Relaxed structures: amorphous Sn45Ga30Si16In9 oxide

A learned potential made each cell by melting and quenching, and DFT then relaxed it at 0 K.

A cell of the glass, with its volume free (Ga11In3O65Si6Sn16), relaxed in r2SCAN+rVV10:
101
Lattice="10.9448 0 0 0 10.9448 0 0 0 10.9448" pbc="T T T"
In 10.195 8.184 0.032
Ga 7.125 2.336 0.199
O 7.58 6.813 0.205
O 8.097 3.996 0.259
Si 2.369 9.619 0.307
O 6.292 0.615 0.439
Ga 6.579 5.231 0.388
O 5.586 3.529 0.516
O 4.797 5.997 0.608
O 1.938 5.385 0.953
Sn 3.682 4.317 1.14
O 3.422 8.658 1.128
O 10.555 3.941 1.229
O 2.029 10.941 1.269
O 8.491 1.583 1.41
O 3.074 2.462 1.395
O 8.722 9.211 1.457
Sn 7.436 10.699 1.844
O 10.481 7.234 1.866
Ga 0.385 5.579 2.024
In 7.324 7.557 2.201
O 5.999 9.225 2.243
O 6.806 5.556 2.343
Sn 9.505 2.893 2.559
O 0.115 10.109 2.821
Si 1.582 10.769 2.864
O 4.141 4.818 3.04
Ga 10.092 8.606 3.051
Ga 4.307 9.072 3.071
O 1.815 6.116 3.447
O 1.584 1.308 3.486
O 2.717 9.836 3.535
O 7.668 0.392 3.67
O 10.359 5.139 3.672
O 4.279 7.358 3.659
O 8.044 3.602 3.763
Sn 6.135 4.401 3.809
Si 3.402 6.05 3.845
O 8.434 8.188 3.858
O 5.253 2.674 4.167
O 10.277 2.494 4.455
O 10.861 7.831 4.655
Ga 0.612 6.06 4.894
O 5.108 9.967 4.904
Sn 9.324 4.206 5.275
Sn 1.013 1.54 5.352
O 3.349 5.464 5.357
O 6.129 5.468 5.42
Sn 6.996 10.787 5.393
Ga 8.847 7.775 5.635
O 0.36 10.689 5.674
Sn 4.373 2.437 5.897
O 2.337 3.007 5.885
O 8.624 5.988 5.96
O 3.38 0.717 6.104
O 0.121 4.717 6.148
Sn 0.919 8.893 6.094
Si 4.041 10.18 6.165
O 2.842 9.142 6.299
O 7.673 9.139 6.31
O 1.586 6.963 6.374
O 8.683 0.586 6.503
O 6.11 1.315 6.478
O 8.035 3.54 6.73
Si 3.019 6.218 6.755
O 10.093 8.478 6.989
O 5.047 3.73 7.235
Sn 6.959 5.278 7.228
O 4.318 6.964 7.203
O 0.446 2.066 7.336
Ga 1.247 3.817 7.303
O 4.978 9.912 7.51
Sn 7.723 1.815 7.764
O 2.523 5.092 7.827
O 6.948 7.265 7.804
Sn 8.914 9.887 7.877
Ga 5.338 8.146 8.017
O 8.62 5.436 8.707
O 10.451 10.856 8.66
Si 10.819 1.458 8.786
O 7.388 10.942 8.757
O 9.444 2.364 9.093
O 0.54 4.145 9.065
Sn 4.949 3.561 9.213
O 6.034 5.232 9.186
O 4.216 1.672 9.327
O 6.731 2.542 9.302
Ga 7.919 7.042 9.363
O 8.882 8.592 9.449
In 5.394 10.766 9.546
O 2.83 7.181 9.613
Sn 1.733 5.592 9.846
O 5.416 8.581 9.827
O 0.938 1.651 9.973
Sn 9.705 4.359 10.026
O 3.193 4.036 10.084
O 3.251 10.489 10.165
O 10.726 6.161 10.382
Sn 2.724 1.497 10.696
O 1.03 9.032 10.692
Ga 4.198 7.522 10.774

A cell of the glass, with its volume free (Ga11In3O65Si6Sn16), relaxed in r2SCAN+rVV10:
101
Lattice="10.8068 0 0 0 10.8068 0 0 0 10.8068" pbc="T T T"
O 9.334 5.238 0.156
O 10.227 0.442 0.344
O 4.489 2.95 0.313
In 7.212 2.654 0.392
Si 10.111 3.809 0.477
Sn 5.398 8.094 0.582
O 1.562 9.757 0.799
O 3.389 5.354 1.109
O 6.896 6.881 1.085
O 0.643 4.474 1.152
Si 0.596 0.121 1.359
O 6.028 1.21 1.5
Sn 3.723 1.352 1.467
O 9.146 2.971 1.538
Sn 10.572 6.417 1.612
Ga 4.836 4.219 1.67
O 6.679 4.171 1.718
O 9.726 8.18 1.706
O 1.566 1.448 1.822
O 4.013 7.83 1.951
O 5.921 9.459 2.009
O 8.206 10.681 2.398
Si 6.64 0.082 2.498
O 9.13 5.513 2.737
O 4.055 2.848 2.802
Sn 7.115 5.973 2.822
O 3.43 10.752 2.812
Sn 3.166 6.231 2.944
O 0.086 10.607 2.91
O 5.089 5.593 3.113
O 1.143 6.208 3.241
Sn 9.277 9.275 3.297
Sn 4.372 9.217 3.458
Sn 9.119 3.709 3.636
Ga 0.945 1.432 3.723
O 0.259 3.198 3.792
O 6.019 0.214 4.01
O 7.875 7.573 3.98
O 2.831 4.53 4.212
O 3.036 7.855 4.157
Si 3.549 3.019 4.36
O 7.404 4.774 4.42
O 10.434 8.051 4.436
O 8.364 2.188 4.571
O 2.499 1.847 4.725
Ga 0.991 4.687 4.735
Ga 1.361 8.113 4.901
O 5.516 8.759 5.025
O 10.008 5.049 5.205
O 8.591 10.097 5.188
O 0.19 0.808 5.359
O 4.779 3.011 5.363
Ga 6.047 4.278 5.546
Sn 9.109 6.79 5.483
Ga 6.751 10.214 5.544
O 2.057 9.632 5.762
O 4.892 5.772 5.892
Sn 9.167 1.156 6.027
Ga 5.838 7.37 6.253
O 1.897 7.001 6.351
O 1.68 4.381 6.504
In 1.761 0.65 6.728
O 7.557 6.842 6.766
O 7.258 0.913 6.912
O 10.026 7.833 7
O 6.935 4.005 7.099
Sn 3.238 5.598 7.146
Ga 2.648 8.576 7.179
O 6.701 9.127 7.181
O 4.327 7.687 7.461
O 10.108 2.098 7.572
O 2.448 2.295 7.69
Ga 8.518 8.574 7.886
O 3.468 10.194 7.962
Sn 0.683 3.538 8.172
O 4.488 4.432 8.332
O 10.381 5.176 8.281
Si 6.044 3.79 8.389
O 8.839 10.419 8.377
Si 7.437 0.559 8.558
O 1.442 8.568 8.614
Sn 5.176 9.208 8.591
O 0.906 0.363 8.749
O 5.592 2.241 8.691
O 2.256 6.045 8.83
Sn 0.238 6.964 8.756
Sn 3.67 2.543 9.257
Ga 10.064 1.053 9.419
O 9.12 7.617 9.381
O 6.288 10.608 9.39
O 8.107 1.658 9.57
O 6.213 7.7 9.582
O 6.818 4.347 9.722
O 2.059 3.635 9.763
Sn 2.221 10.021 9.78
O 10.413 2.92 9.965
In 7.761 6.192 10.006
O 4.005 8.969 10.234
O 3.315 0.846 10.364
Ga 2.045 5.274 10.624
O 0.896 6.796 10.787

A cell of the glass, with its volume free (Ga10In4O63Si5Sn16), relaxed in r2SCAN+rVV10:
98
Lattice="10.699 0 0 0 10.699 0 0 0 10.699" pbc="T T T"
Si 9.938 0.801 0.045
Ga 5.323 6.289 0.01
Sn 2.672 1.835 0.147
O 1.027 5.873 0.125
O 8.486 1.487 0.227
In 7.486 8.806 0.302
O 6.552 3.32 0.448
O 7.094 5.822 0.418
Sn 4.041 9.497 0.463
O 9.671 9.946 0.541
Si 10.487 8.483 0.602
O 9.218 4.195 0.76
O 4.212 5.027 0.764
O 5.594 7.895 0.803
O 0.396 1.573 0.86
O 9.119 7.59 0.97
O 4.371 1.175 1.227
Ga 2.266 5.11 1.165
O 2.209 3.292 1.472
Ga 8.243 2.743 1.689
O 0.917 8.431 1.721
Sn 8.718 5.763 2.044
O 6.859 1.381 2.116
Sn 5.593 4.327 2.113
O 3.852 9.004 2.349
O 7.04 9.355 2.459
O 2.249 0.895 2.572
O 10.517 5.845 2.727
Ga 5.338 8.002 2.738
Sn 0.85 2.255 2.782
O 7.497 4.218 2.772
O 2.539 5.702 2.894
O 9.504 2.303 2.973
O 5.536 6.129 3.017
Si 6.735 0.152 3.142
Ga 3.937 1.212 3.149
Ga 0.621 7.395 3.188
O 4.699 3.062 3.36
O 8.081 6.824 3.685
O 5.302 0.154 3.893
O 0.943 3.81 4.023
O 7.988 0.189 4.214
Si 1.837 5.132 4.251
O 10.472 8.623 4.348
In 8.411 8.773 4.328
O 0.341 1.076 4.542
O 5.863 8.125 4.572
Ga 6.595 6.314 4.677
O 1.341 6.629 4.839
Sn 9.201 1.713 4.905
O 3.287 1.701 4.99
O 2.492 9.524 5.153
Sn 4.438 3.295 5.387
O 5.722 4.839 5.43
O 2.815 4.626 5.496
O 8.333 3.318 5.622
In 4.423 9.092 5.73
Sn 1.789 0.712 5.924
Sn 0.94 8.344 6.014
O 8.306 8.863 6.377
O 5.699 2.079 6.466
O 7.221 6.477 6.613
O 8.598 0.966 6.773
O 1.093 2.413 6.883
O 4.329 7.226 6.864
O 0.469 10.141 6.866
O 5.529 10.09 7.186
Sn 7.522 2.658 7.323
Sn 5.566 5.55 7.321
O 10.436 7.267 7.251
O 4.192 3.924 7.434
O 3.007 0.43 7.542
Sn 2.227 4.077 7.586
Ga 8.568 7.373 7.595
O 2.259 8.314 7.608
Sn 7.492 10.195 7.611
Ga 4.742 1.056 7.817
O 0.344 4.559 7.998
Si 3.456 7.334 8.322
O 6.729 4.245 8.368
O 2.45 5.996 8.425
Ga 0.092 2.591 8.507
O 6.813 1.18 8.677
O 8.987 3.078 8.717
In 1.479 9.948 8.736
O 7.903 8.738 8.925
Sn 0.424 6.326 8.996
O 4.922 6.415 8.976
O 9.027 6.173 9.067
O 10.535 0.781 9.214
O 1.821 2.917 9.357
O 4.415 1.815 9.508
O 3.498 8.256 9.693
Sn 8.113 4.557 9.829
O 0.335 8.308 9.77
O 5.905 10.169 10.539
O 2.453 10.564 10.474
Sn 6.065 1.446 10.676

A cell of the glass, with its volume free (Ga11In3O65Si6Sn16), relaxed in r2SCAN+rVV10:
101
Lattice="10.9501 0 0 0 10.9501 0 0 0 10.9501" pbc="T T T"
O 5.264 1.616 0.183
O 4.251 9.858 0.234
O 5.11 4.845 0.338
O 8.041 0.17 0.494
Sn 0.785 2.155 0.741
O 7.467 3.004 0.824
O 10.836 4.925 0.792
Sn 6.45 6.325 0.913
O 1.86 9.057 0.921
Sn 8.896 4.392 1.327
O 10.311 10.04 1.25
O 2.551 3.187 1.418
Sn 3.611 1.489 1.455
Sn 8.438 9.217 1.525
O 9.922 2.518 1.602
Sn 3.41 5.129 1.593
O 6.356 9.587 1.556
Ga 8.274 1.58 1.694
Ga 4.671 8.725 1.65
O 4.698 6.896 1.844
Si 0.559 9.094 1.844
O 7.744 7.464 2.079
O 10.69 7.739 2.095
O 1.47 1.004 2.27
O 7.188 5.069 2.43
Ga 0.28 6.02 2.369
O 2.091 6.215 2.609
O 4.671 0.896 2.927
O 4.391 4.262 3.07
O 9.676 5.258 3.065
O 3.861 9.131 3.238
O 1.022 9.693 3.34
O 7.818 1.302 3.447
Ga 8.127 6.309 3.541
O 8.566 9.749 3.463
Si 1.085 0.34 3.704
In 2.523 7.912 4.246
Si 7.763 10.87 4.267
Sn 4.245 10.689 4.488
O 2.406 0.751 4.647
O 10.938 1.199 4.552
Sn 4.912 5.163 4.681
O 0.831 6.842 4.739
O 6.507 6.431 4.815
O 6.229 10.453 4.772
O 8.886 7.317 4.945
O 2.041 3.863 5.274
O 3.415 6.314 5.394
O 3.142 9.372 5.701
O 0.03 9.489 5.728
Sn 1.28 2.172 5.763
Ga 10.546 7.697 5.849
O 8.228 10.852 5.926
O 5.43 3.877 5.999
Sn 1.617 5.599 6.209
O 10.474 5.349 6.292
Sn 7.462 7.444 6.339
O 4.504 0.487 6.463
Ga 9.681 10.03 6.791
O 6.033 8.73 6.957
Sn 6.344 10.802 7.007
O 10.897 2.917 7.144
O 8.443 3.557 7.072
Ga 2.913 10.55 7.109
Si 9.901 4.27 7.325
O 1.108 7.451 7.274
O 1.621 0.959 7.379
O 9.119 8.253 7.362
In 6.106 4.664 7.707
O 7.596 6.161 7.817
O 6.938 1.497 7.87
O 1.901 4.95 8.102
O 4.842 6.393 8.056
Si 7.984 2.598 8.363
O 9.906 10.841 8.368
Sn 0.072 1.599 8.727
O 3.501 9.843 8.688
O 9.971 4.866 8.83
Sn 4.916 8.307 8.81
Si 1.326 7.76 8.871
O 4.615 3.714 9.016
O 6.173 10.093 9
O 7.134 3.672 9.238
Sn 3.522 5.348 9.183
O 9.213 2.208 9.266
In 9.005 6.846 9.316
O 2.891 7.445 9.299
O 0.982 9.319 9.334
O 0.252 6.884 9.729
O 0.882 3.082 9.907
Ga 0.606 4.98 9.965
Ga 10.213 9.985 10.086
O 5.92 7.67 10.404
O 8.913 8.694 10.436
Ga 2.5 10.067 10.415
O 0.12 0.649 10.473
Ga 5.888 3.3 10.561
O 2.534 0.947 10.843
O 2.392 5.322 10.794
O 8.138 5.728 10.89
Sn 6.107 10.743 10.867

A cell of the glass, with its volume free (Ga11In3O65Si6Sn16), relaxed in r2SCAN+rVV10:
101
Lattice="10.7989 0 0 0 10.7989 0 0 0 10.7989" pbc="T T T"
O 7.048 1.447 0.027
O 8.109 3.735 0.145
Sn 6.811 6.122 0.129
O 0.421 8.677 0.422
Sn 6.045 3.107 0.599
Ga 1.912 4.238 0.643
O 8.829 6.203 0.752
Sn 9.413 8.144 1.113
Si 0.884 1.658 1.211
O 3.358 5.244 1.163
Ga 1.932 9.521 1.151
O 3.822 9.929 1.188
Sn 9.637 4.405 1.284
O 8.526 9.983 1.384
O 4.566 2.273 1.514
O 2.15 2.583 1.744
O 6.367 4.87 1.749
O 6.789 7.652 1.662
Ga 5.412 9.019 1.668
O 10.323 2.35 1.834
O 1.072 0.234 1.933
O 0.64 4.78 2.089
Si 3.598 2.472 2.811
O 4.46 7.75 2.784
O 5.968 10.476 2.823
O 9.859 7.885 2.971
Ga 7.813 10.559 2.96
O 2.178 9.153 3.051
In 5.929 6.274 3.23
O 2.04 6.654 3.218
O 9.131 4.116 3.304
O 8.088 1.481 3.369
O 3.33 0.994 3.527
Si 3.01 7.846 3.525
O 2.999 3.76 3.731
Ga 1.803 0.032 3.792
Sn 9.76 2.262 3.892
O 5.065 2.542 3.936
Sn 1.356 5.008 3.946
Ga 5.32 0.713 4.286
O 0.151 0.721 4.41
O 7.603 6.429 4.489
O 7.955 9.525 4.508
Sn 9.102 7.875 4.783
Ga 8.634 4.97 4.896
O 4.841 5.475 4.917
O 0.535 3.425 5.084
O 3.38 8.011 5.096
Ga 4.307 3.676 5.206
O 10.191 6.019 5.154
O 0.03 8.707 5.542
O 5.208 10.197 5.598
O 2.176 10.539 5.7
O 6.752 1.23 5.758
O 8.204 3.437 5.767
O 2.111 5.665 5.759
Sn 0.195 10.599 6.299
Sn 3.898 6.473 6.383
Sn 7.477 10.179 6.404
O 2.924 3.204 6.525
O 9.159 0.416 6.584
Si 7.009 2.631 6.581
Si 1.273 3.235 6.617
O 5.539 3.405 6.618
In 0.711 6.957 6.588
Sn 3.651 9.475 6.575
O 8.36 8.178 6.741
O 5.134 7.936 6.998
O 0.802 1.779 7.177
O 2.376 8.09 7.442
O 0.753 4.437 7.632
O 7.23 2.382 8.132
O 4.128 5.542 8.077
O 6.986 9.93 8.338
O 0.497 10.282 8.255
In 4.248 3.413 8.384
O 9.221 5.457 8.429
Ga 8.835 7.329 8.438
O 10.717 7.494 8.389
O 4.248 9.837 8.504
O 9.881 2.934 8.783
Si 10.404 4.466 8.838
Ga 0.099 1.242 8.93
Sn 5.72 8.381 8.869
O 7.09 6.88 9.026
Sn 1.287 8.668 9.242
O 4.632 1.845 9.646
Ga 8.292 2.38 9.592
O 9.262 0.745 9.709
O 2.688 4.079 9.699
O 5.615 4.526 10.041
O 8.744 8.567 10.02
Sn 3.632 5.87 10.094
Sn 4.098 0.091 10.234
O 2.387 7.364 10.181
O 2.177 10.263 10.178
Sn 7.811 10.378 10.274
O 0.981 1.803 10.438
O 0.143 4.633 10.419
O 5.065 7.241 10.452
O 5.919 9.699 10.636

A cell of the glass, with its volume free (Ga11In3O65Si5Sn17), relaxed in r2SCAN+rVV10:
101
Lattice="10.8567 0 0 0 10.8567 0 0 0 10.8567" pbc="T T T"
Ga 5.258 0.591 0.122
Sn 2.512 2.154 0.266
O 9.368 7.612 0.272
O 9.641 1.458 0.468
O 6.652 7.493 0.463
O 6.756 4.07 0.62
O 0.744 8.737 0.647
O 1.569 0.494 0.824
O 3.721 5.007 0.773
Ga 8.206 2.649 0.926
In 8.109 5.944 0.865
O 6.794 1.162 0.955
O 4.299 2.288 1.113
O 9.361 4.243 1.081
O 0.804 5.521 1.065
Sn 2.521 9.54 1.188
O 0.91 2.902 1.369
O 4.377 10.423 1.585
Si 0.016 4.27 1.665
Ga 0.011 1.074 1.765
Sn 5.153 3.975 1.759
Sn 5.301 7.791 1.826
O 8.211 9.531 1.76
Sn 10.047 8.411 2.062
In 2.241 6.124 2.329
O 3.377 7.851 2.275
O 5.637 5.906 2.521
Sn 7.527 0.359 2.706
O 8.352 2.17 2.735
O 10.412 10.315 2.742
O 8.991 6.775 2.806
O 0.816 7.586 3.065
O 6.168 8.807 3.227
O 2.255 10.124 3.156
O 10.76 4.388 3.322
Sn 4.086 0.232 3.57
O 0.042 1.483 3.649
O 3.066 1.89 3.623
O 5.244 3.624 3.67
O 6.008 0.539 3.975
O 2.945 5.214 4.056
Ga 1.599 8.79 4.209
Si 10.28 0.059 4.408
Ga 5.681 5.422 4.381
O 8.625 0.089 4.541
Sn 9.395 5.691 4.473
O 7.493 4.996 4.561
Ga 0.113 2.979 4.708
Sn 3.639 3.256 4.948
O 10.701 9.34 4.885
Ga 5.653 8.722 4.951
O 4.028 9.675 5.045
O 5.087 6.998 5.265
O 0.262 6.263 5.396
O 1.646 3.516 5.577
O 9.577 3.868 5.566
Ga 1.856 5.406 5.615
O 10.748 0.816 5.889
Ga 7.729 3.64 5.856
Ga 7.443 0.439 5.989
O 4.982 4.52 5.976
O 8.835 7.107 6.037
O 1.854 8.212 5.951
O 6.795 9.534 6.134
O 6.919 2.123 6.179
O 3.988 1.829 6.255
Sn 10.69 7.978 6.479
In 3.136 9.502 6.961
O 2.746 5.683 7.13
Sn 4.653 6.164 7.157
Si 0.423 0.347 7.366
O 7.402 4.678 7.393
O 2.049 0.327 7.476
O 10.616 9.692 7.641
O 6.273 7.261 7.669
O 4.82 10.465 7.783
O 7.87 0.178 7.897
Sn 8.166 6.57 7.959
Sn 4.115 1.459 8.122
O 3.92 7.902 8.127
Sn 6.517 9.418 8.17
O 10.269 7.049 8.273
O 10.72 1.353 8.488
O 8.089 8.385 8.923
O 1.631 8.613 8.957
O 4.842 5.077 9.096
O 5.554 2.328 9.168
Sn 6.723 3.943 9.203
Sn 9.03 0.949 9.402
Si 2.937 7.8 9.424
Sn 10.592 8.533 9.647
O 2.691 3.514 9.673
O 7.882 5.557 9.672
O 8.187 2.701 9.752
O 2.578 6.268 9.774
O 3.581 0.784 9.963
Si 3.442 4.93 9.986
O 6.303 10.017 10.125
O 9.42 10.033 10.233
O 3.647 8.552 10.671
Ga 7.799 8.996 10.823
